Relaxed structures: P4/nmm PrOCl(001) on P4/nmm PrSF(001)

1 cell of PrOCl(001) on 1 of PrSF(001), with [010] along [100]; the film is strained by −2.4% and −2.4% in the plane and +2.9% along its normal. The learned potential PET-MAD placed the film on the substrate, for up to three pairs of terminations. DFT then relaxed up to 6 Å on each side of the interface, with the rest of the substrate held and the rest of the film rigid, and the same atoms of each slab alone.

The interface (6 Cl, 6 F, 6 O, 12 Pr and 6 S atoms), relaxed in r2SCAN+rVV10:
36
Lattice="3.9719 0 0 0 3.9719 0 0 0 53.76" pbc="T T F"
S 1.99 0 6.588
Pr 0.005 1.98 7.518
F 1.989 1.982 9.16
F 0.006 3.968 9.162
Pr 1.987 3.97 10.788
S 0 1.986 11.657
S 1.986 0 13.73
Pr 0 1.986 14.576
F 0 0 16.157
F 1.986 1.986 16.157
Pr 1.986 0 17.739
S 0 1.986 18.585
S 1.986 0 20.658
Pr 0 1.986 21.509
F 1.987 1.986 23.091
F 0 3.971 23.091
Pr 1.987 3.971 24.673
S 0.002 1.985 25.587
Cl 1.988 3.971 27.575
Pr 0.002 1.985 28.858
O 1.988 1.985 30.107
O 0.002 3.97 30.107
Pr 1.988 3.97 31.352
Cl 0.003 1.984 32.711
Cl 1.989 0 34.498
Pr 0.003 1.985 35.858
O 1.989 1.985 37.103
O 0.003 3.971 37.105
Pr 1.989 3.971 38.35
Cl 0.003 1.984 39.711
Cl 1.989 0 41.498
Pr 0.004 1.986 42.898
O 0.007 0.001 44.164
O 1.994 1.987 44.162
Pr 1.99 0 45.434
Cl 0.004 1.988 46.891

The strained slab of P4/nmm PrOCl(001) alone (6 Cl, 6 O and 6 Pr atoms), relaxed in r2SCAN+rVV10:
18
Lattice="3.9719 0 0 0 3.9719 0 0 0 33.6" pbc="T T F"
Cl 1.999 3.963 7.115
Pr 0.013 1.978 8.555
O 1.999 1.978 9.8
O 0.013 3.963 9.8
Pr 1.999 3.964 11.044
Cl 0.012 1.977 12.407
Cl 1.999 3.964 14.194
Pr 0.012 1.978 15.553
O 1.998 1.978 16.798
O 0.012 3.964 16.801
Pr 1.998 3.964 18.045
Cl 0.012 1.977 19.406
Cl 1.999 3.964 21.193
Pr 0.013 1.979 22.594
O 2.003 1.979 23.858
O 0.017 3.965 23.86
Pr 1.999 3.965 25.129
Cl 0.013 1.98 26.587
